Relaxed structures from a DFT study of the etch step *Ir + *OH + HCl(g) → *Ir-Cl + H2O(g) (HCl turning OH into H2O; once the site has reacted with 1 HCl) on bare IrO2(110)

They can include metastable forms and reference structures, such as a clean host or a free molecule. Learned potentials proposed many of the starting structures, and made any amorphous part.

A slab (Cl2Ir36O71), relaxed in r2SCAN+rVV10 with the first 36 atoms held:
109
Lattice="11.395 0 0 -4.3741 10.5221 0 0 0 25" pbc="T T F"
O 0 0 6
O 8.767 1.754 6
O 6.139 3.507 6
O 3.511 5.261 6
O 0.882 7.015 6
O -1.746 8.768 6
O 2.398 0.747 7.21
Ir 4.383 0.877 7.21
Ir 10.081 0.877 7.21
O 6.369 1.006 7.21
O -0.23 2.501 7.21
Ir 1.755 2.631 7.21
Ir 7.453 2.631 7.21
O 3.741 2.76 7.21
O 8.537 4.255 7.21
Ir -0.873 4.384 7.21
Ir 4.825 4.384 7.21
O 1.113 4.513 7.21
O 5.908 6.008 7.21
Ir 2.196 6.138 7.21
Ir 7.894 6.138 7.21
O -1.516 6.267 7.21
O 3.28 7.762 7.21
Ir -0.432 7.891 7.21
Ir 5.266 7.891 7.21
O 7.251 8.021 7.21
O 0.652 9.516 7.21
Ir -3.06 9.645 7.21
Ir 2.638 9.645 7.21
O 4.623 9.774 7.21
O 0 0 8.419
O 8.767 1.754 8.419
O 6.139 3.507 8.419
O 3.511 5.261 8.419
O 0.882 7.015 8.419
O -1.746 8.768 8.419
O 4.244 0.668 9.123
O 1.662 2.479 9.129
O -0.974 4.246 9.129
O 7.754 5.929 9.123
O 5.176 7.745 9.129
O 2.534 9.501 9.129
O 6.741 1.573 10.291
Ir 3.046 1.695 10.345
O 4.121 3.321 10.291
Ir 0.406 3.454 10.338
O 1.487 5.081 10.285
Ir 9.159 5.212 10.346
O -1.151 6.834 10.305
Ir 6.553 6.95 10.346
O 7.634 8.576 10.305
Ir 3.916 8.715 10.338
O 5.003 10.338 10.286
Ir 1.278 10.477 10.345
O 1.951 0.075 10.429
Ir 8.732 1.697 10.364
O -0.675 1.828 10.417
Ir 6.103 3.454 10.362
O 8.089 3.577 10.415
Ir 3.471 5.207 10.364
O 5.454 5.335 10.415
Ir 0.835 6.967 10.362
O 2.829 7.093 10.417
Ir -1.781 8.716 10.377
O 0.203 8.845 10.43
Ir 6.995 10.46 10.362
O 4.368 0.853 11.568
O 1.805 2.709 11.555
O -0.826 4.453 11.558
O 7.868 6.099 11.572
O 5.312 7.962 11.558
O 2.691 9.721 11.555
O 8.684 1.644 12.315
O 6.061 3.391 12.313
O 3.441 5.143 12.315
O 0.83 6.883 12.298
O 6.92 10.424 12.298
O -1.823 8.653 12.359
O 2.307 0.637 13.502
O -0.307 2.392 13.526
Ir 1.681 2.512 13.458
Ir 7.372 2.52 13.546
O 8.463 4.141 13.501
Ir -0.956 4.272 13.462
Ir 4.753 4.267 13.547
O 5.831 5.897 13.5
O 3.209 7.65 13.527
Ir -0.469 7.755 13.538
Ir 5.194 7.772 13.462
O 0.584 9.389 13.502
Ir 2.557 9.531 13.458
Ir -3.172 9.558 13.538
Ir 4.303 0.757 13.561
Ir 9.99 0.768 13.551
O 6.293 0.892 13.561
O 3.664 2.646 13.561
O 1.035 4.395 13.593
Ir 2.131 6.013 13.551
Ir 7.823 6.032 13.567
O -1.579 6.157 13.577
O 7.174 7.92 13.577
O 4.544 9.657 13.594
O 8.697 1.661 14.701
O 6.065 3.396 14.698
O 3.451 5.161 14.701
O 0.826 6.912 14.707
O 6.948 10.432 14.707
Cl 4.188 0.583 15.818
Cl 7.834 6.048 15.831
